Relaxed structures: Fm-3m CaF2(110) on F-43m GaAs(100)

3 cells of CaF2(110) on 4 of GaAs(100), with [001] along [001]; the film is strained by +4.1% and −1.8% in the plane and −0.3% along its normal. The learned potential PET-MAD placed the film on the substrate, for up to three pairs of terminations. DFT then relaxed up to 6 Å on each side of the interface, with the rest of the substrate held and the rest of the film rigid, and the same atoms of each slab alone.

The interface (32 As, 30 Ca, 60 F and 32 Ga atoms), relaxed in r2SCAN+rVV10:
154
Lattice="3.9949 3.9949 0 -7.9899 7.9899 0 0 0 53.76" pbc="T T F"
Ga 0.001 -0.001 6.856
Ga -3.994 3.994 6.856
As -0.006 2.286 6.951
As -0.003 5.702 6.95
As -4.001 6.281 6.951
As -3.998 9.697 6.95
Ga 1.994 1.995 8.458
Ga -2.001 5.99 8.458
Ga 1.993 5.991 8.457
Ga -2.002 9.986 8.457
As -2 3.992 9.906
As 1.999 3.991 9.905
As -5.995 7.987 9.906
As -1.996 7.986 9.905
Ga 0 0 11.313
Ga -3.995 3.995 11.313
Ga 0 3.995 11.313
Ga -3.995 7.99 11.313
As 0 1.997 12.726
As -3.995 5.992 12.726
As 0 5.992 12.726
As -3.995 9.987 12.726
Ga -1.998 1.998 14.138
Ga 1.997 1.998 14.138
Ga -5.992 5.992 14.138
Ga -1.998 5.992 14.138
As -1.998 3.995 15.55
As 1.997 3.995 15.55
As -5.992 7.99 15.55
As -1.998 7.99 15.55
Ga 0 0 16.963
Ga -3.995 3.995 16.963
Ga 0 3.995 16.963
Ga -3.995 7.99 16.963
As 0 1.997 18.375
As -3.995 5.992 18.375
As 0 5.992 18.375
As -3.995 9.987 18.375
Ga -1.998 1.998 19.788
Ga 1.998 1.997 19.788
Ga -5.992 5.992 19.788
Ga -1.998 5.992 19.788
As -1.998 3.995 21.2
As 1.997 3.995 21.2
As -5.992 7.99 21.2
As -1.998 7.99 21.2
Ga -0.002 0.004 22.596
Ga -0.007 4.011 22.613
Ga -3.988 7.983 22.601
Ga 0 7.982 22.64
As -0.025 2.001 23.995
As -3.979 6.009 24.042
As -3.983 9.986 23.982
As -0.009 5.979 24.07
Ga 1.991 2.004 25.353
Ga -5.994 6.035 25.422
Ga -1.985 1.986 25.47
Ga -2.009 6.004 25.516
As 2.234 3.909 26.875
As -2.22 3.955 26.947
As -6.263 8.049 26.871
As -1.779 8.068 26.929
Ga -4.032 8.374 27.502
Ga 0.018 3.877 27.669
F -3.894 9.544 29.164
F 0.431 4.662 29.397
F -0.73 2.238 29.514
Ca 3.884 4.052 29.468
Ca 1.013 6.91 29.748
F -3.314 5.162 29.776
Ca -1.519 9.368 29.781
F -1.176 7.175 29.913
F -6.006 7.556 29.918
F 2.669 3.121 31.179
F 0.675 1.147 31.546
Ca 0.348 3.443 31.486
Ca -4.992 8.755 31.547
F -1.901 3.782 31.568
Ca -2.249 6.121 31.558
F -2.693 8.565 31.562
F 0.158 5.769 31.671
F -4.548 6.458 31.697
F 1.432 4.367 33.424
F -4.018 9.838 33.424
F -0.61 2.474 33.471
Ca 3.723 4.157 33.457
F -3.248 5.096 33.498
Ca 1.065 6.787 33.491
F -1.294 7.149 33.462
F -5.957 7.812 33.475
Ca -1.612 9.466 33.482
F 0.72 1.135 35.373
F 2.728 3.146 35.373
Ca 0.392 3.472 35.373
F -1.944 3.799 35.373
F 0.065 5.81 35.373
Ca -2.272 6.136 35.373
F -4.607 6.462 35.373
F -2.598 8.473 35.373
Ca -4.935 8.799 35.373
F -0.601 2.481 37.286
Ca 3.721 4.138 37.286
F 1.385 4.464 37.286
F -3.264 5.144 37.286
Ca 1.058 6.801 37.286
F -1.278 7.128 37.286
F -5.927 7.807 37.286
Ca -1.606 9.465 37.286
F -3.941 9.791 37.286
F 0.72 1.135 39.199
F 2.728 3.146 39.199
Ca 0.392 3.472 39.199
F -1.944 3.799 39.199
F 0.065 5.81 39.199
Ca -2.272 6.136 39.199
F -4.607 6.462 39.199
F -2.598 8.473 39.199
Ca -4.935 8.799 39.199
F -0.601 2.481 41.112
Ca 3.721 4.138 41.112
F 1.385 4.464 41.112
F -3.264 5.144 41.112
Ca 1.058 6.801 41.112
F -1.278 7.128 41.112
F -5.927 7.807 41.112
Ca -1.606 9.465 41.112
F -3.941 9.791 41.112
F 0.722 1.138 43.033
F 2.73 3.146 43.033
Ca 0.391 3.473 42.995
F -1.942 3.801 43.033
F 0.066 5.809 43.033
Ca -2.272 6.136 42.995
F -4.605 6.464 43.033
F -2.597 8.473 43.033
Ca -4.936 8.799 42.995
F -0.609 2.468 44.911
F 1.395 4.471 44.908
F -3.272 5.131 44.911
F -1.269 7.134 44.908
F -5.935 7.794 44.911
F -3.932 9.797 44.908
Ca 3.721 4.135 45.032
Ca 1.057 6.798 45.032
Ca -1.606 9.462 45.032
Ca 0.393 3.47 46.663
Ca -2.27 6.133 46.663
Ca -4.934 8.796 46.663
F 0.793 1.205 46.872
F 2.66 3.074 46.862
F -1.87 3.868 46.872
F -0.004 5.737 46.862
F -4.534 6.532 46.872
F -2.667 8.401 46.862

The strained slab of Fm-3m CaF2(110) alone (30 Ca and 60 F atoms), relaxed in r2SCAN+rVV10:
90
Lattice="3.9949 3.9949 0 -7.9899 7.9899 0 0 0 30.72" pbc="T T F"
F -0.667 2.437 6.755
F 1.454 4.556 6.754
F -3.329 5.1 6.755
F -1.21 7.22 6.754
F -5.993 7.763 6.755
F -3.873 9.883 6.754
Ca 3.723 4.162 6.941
Ca 1.059 6.826 6.941
Ca -1.604 9.489 6.941
Ca 0.393 3.496 8.581
Ca -2.271 6.16 8.583
Ca -4.934 8.823 8.582
F 0.729 1.169 8.698
F 2.72 3.16 8.697
F -1.934 3.833 8.698
F 0.057 5.824 8.697
F -4.597 6.496 8.698
F -2.606 8.487 8.697
F -0.603 2.501 10.575
Ca 3.721 4.162 10.613
F 1.386 4.491 10.575
F -3.266 5.165 10.575
Ca 1.058 6.825 10.613
F -1.277 7.154 10.575
F -5.929 7.829 10.575
Ca -1.606 9.489 10.613
F -3.94 9.818 10.575
F 0.719 1.16 12.491
F 2.727 3.171 12.491
Ca 0.391 3.497 12.491
F -1.945 3.823 12.491
F 0.064 5.834 12.491
Ca -2.273 6.16 12.491
F -4.608 6.486 12.491
F -2.599 8.497 12.491
Ca -4.936 8.823 12.491
F -0.602 2.505 14.404
Ca 3.72 4.162 14.403
F 1.384 4.489 14.404
F -3.265 5.168 14.404
Ca 1.056 6.826 14.403
F -1.279 7.152 14.404
F -5.928 7.831 14.404
Ca -1.607 9.489 14.403
F -3.942 9.815 14.404
F 0.719 1.16 16.317
F 2.727 3.171 16.317
Ca 0.391 3.497 16.316
F -1.945 3.823 16.317
F 0.064 5.834 16.317
Ca -2.273 6.16 16.316
F -4.608 6.486 16.317
F -2.599 8.497 16.317
Ca -4.936 8.823 16.316
F -0.602 2.505 18.23
Ca 3.72 4.162 18.229
F 1.384 4.489 18.23
F -3.265 5.168 18.23
Ca 1.056 6.826 18.229
F -1.279 7.152 18.23
F -5.928 7.831 18.23
Ca -1.607 9.489 18.229
F -3.942 9.815 18.23
Ca 0.39 3.497 20.113
Ca -2.273 6.16 20.113
Ca -4.937 8.823 20.113
F 0.721 1.162 20.151
F 2.729 3.17 20.15
F -1.943 3.825 20.151
F 0.065 5.834 20.15
F -4.606 6.489 20.151
F -2.598 8.497 20.15
F -0.61 2.492 22.029
F 1.394 4.495 22.026
F -3.273 5.155 22.029
F -1.27 7.158 22.026
F -5.937 7.818 22.029
F -3.933 9.821 22.026
Ca 3.72 4.159 22.15
Ca 1.056 6.822 22.15
Ca -1.607 9.486 22.15
Ca 0.392 3.494 23.78
Ca -2.272 6.157 23.78
Ca -4.935 8.821 23.78
F 0.792 1.229 23.99
F 2.659 3.098 23.98
F -1.872 3.892 23.99
F -0.005 5.762 23.98
F -4.535 6.556 23.99
F -2.668 8.425 23.98

The interface (32 As, 30 Ca, 60 F and 32 Ga atoms), relaxed in r2SCAN+rVV10:
154
Lattice="3.9949 3.9949 0 -7.9899 7.9899 0 0 0 56" pbc="T T F"
As 0.002 5.972 6.506
As -3.993 9.967 6.506
Ga -1.498 5.989 8.291
Ga 1.494 5.989 8.297
Ga -5.493 9.984 8.291
Ga -2.501 9.984 8.297
As -1.999 3.994 9.617
As 1.998 3.991 9.619
As -5.993 7.989 9.617
As -1.997 7.986 9.619
Ga -0.001 3.974 11.049
Ga -3.996 7.969 11.049
Ga 0 0.022 11.05
Ga -3.995 4.017 11.05
As 0 1.997 12.465
As -3.995 5.992 12.465
As 0 5.992 12.465
As -3.995 9.987 12.465
Ga -1.998 1.998 13.878
Ga 1.997 1.998 13.878
Ga -5.992 5.992 13.878
Ga -1.998 5.992 13.878
As -1.998 3.995 15.29
As 1.997 3.995 15.29
As -5.992 7.99 15.29
As -1.998 7.99 15.29
Ga 0 0 16.703
Ga -3.995 3.995 16.703
Ga 0 3.995 16.703
Ga -3.995 7.99 16.703
As 0 1.997 18.115
As -3.995 5.992 18.115
As 0 5.992 18.115
As -3.995 9.987 18.115
Ga -1.998 1.998 19.527
Ga 1.998 1.997 19.527
Ga -5.992 5.992 19.527
Ga -1.998 5.992 19.527
As -1.998 3.995 20.94
As 1.997 3.995 20.94
As -5.992 7.99 20.94
As -1.998 7.99 20.94
Ga 0 0 22.352
Ga -3.995 3.995 22.352
Ga 0 3.995 22.352
Ga -3.995 7.99 22.352
As -0.037 2.003 23.773
As -4.015 5.99 23.782
As 0.015 5.994 23.756
As -3.969 9.987 23.751
Ga 2.009 2.013 25.106
Ga -1.98 5.993 25.147
Ga 1.96 6.008 25.239
Ga -2.021 9.972 25.235
As 2.049 3.947 26.601
As -1.949 4.058 26.645
As -1.941 7.93 26.641
As -5.946 8.054 26.569
Ga 0.07 0.525 27.909
Ga 0.075 3.436 27.933
Ga -3.972 7.525 27.929
Ga -3.937 4.503 28.005
As -4.721 6.046 29.575
As -0.404 1.971 29.684
F 1.621 4.573 32.214
F -1.025 7.244 32.185
F -5.588 8.01 32.201
F -3.71 9.894 32.182
F -0.289 2.718 32.304
F -2.888 5.341 32.278
Ca 2.011 2.288 32.366
Ca -0.645 4.987 32.439
Ca -3.31 7.617 32.362
Ca -6.645 6.954 34.029
F 1.014 1.287 34.147
Ca -1.321 1.623 34.087
F 3.01 3.289 34.145
Ca -3.979 4.307 34.06
F -4.32 6.633 34.147
F -2.313 8.623 34.138
F -1.648 3.965 34.2
F 0.356 5.979 34.178
F -0.318 2.617 36.045
F 1.681 4.625 36.04
F -2.994 5.298 36.043
F -0.986 7.298 36.039
F -5.652 7.951 36.034
F -3.642 9.959 36.029
Ca 2.015 2.289 36.067
Ca -0.657 4.962 36.086
Ca -3.319 7.628 36.065
F 1.018 1.305 37.951
Ca -1.319 1.631 37.95
F 3.004 3.289 37.951
F -1.646 3.969 37.951
Ca -3.982 4.295 37.95
F 0.341 5.953 37.951
F -4.309 6.632 37.951
Ca -6.646 6.958 37.95
F -2.323 8.616 37.951
Ca 2.01 2.297 39.863
F -0.325 2.624 39.864
F 1.684 4.635 39.864
Ca -0.653 4.961 39.863
F -2.989 5.287 39.864
F -0.98 7.298 39.864
Ca -3.317 7.624 39.863
F -5.652 7.95 39.864
F -3.643 9.961 39.864
F 1.018 1.305 41.776
Ca -1.319 1.631 41.776
F 3.004 3.289 41.777
F -1.646 3.969 41.776
Ca -3.982 4.295 41.776
F 0.341 5.953 41.777
F -4.309 6.632 41.776
Ca -6.646 6.958 41.776
F -2.323 8.616 41.777
Ca 2.01 2.297 43.689
F -0.325 2.624 43.69
F 1.684 4.635 43.69
Ca -0.653 4.961 43.689
F -2.989 5.287 43.69
F -0.98 7.298 43.69
Ca -3.317 7.624 43.689
F -5.652 7.95 43.69
F -3.643 9.961 43.69
F 1.019 1.305 45.61
Ca -1.32 1.632 45.573
F 3.006 3.292 45.611
F -1.644 3.969 45.61
Ca -3.983 4.295 45.573
F 0.343 5.955 45.611
F -4.308 6.632 45.61
Ca -6.646 6.958 45.573
F -2.321 8.618 45.611
F -0.316 2.63 47.486
F 1.675 4.622 47.489
F -2.979 5.293 47.486
F -0.988 7.285 47.489
F -5.643 7.956 47.486
F -3.651 9.948 47.489
Ca 2.01 2.294 47.61
Ca -0.653 4.957 47.61
Ca -3.317 7.621 47.61
Ca -1.318 1.629 49.24
Ca -3.981 4.292 49.24
Ca -6.644 6.956 49.24
F 0.949 1.233 49.44
F 3.077 3.359 49.45
F -1.714 3.897 49.44
F 0.414 6.022 49.45
F -4.378 6.56 49.44
F -2.25 8.685 49.45
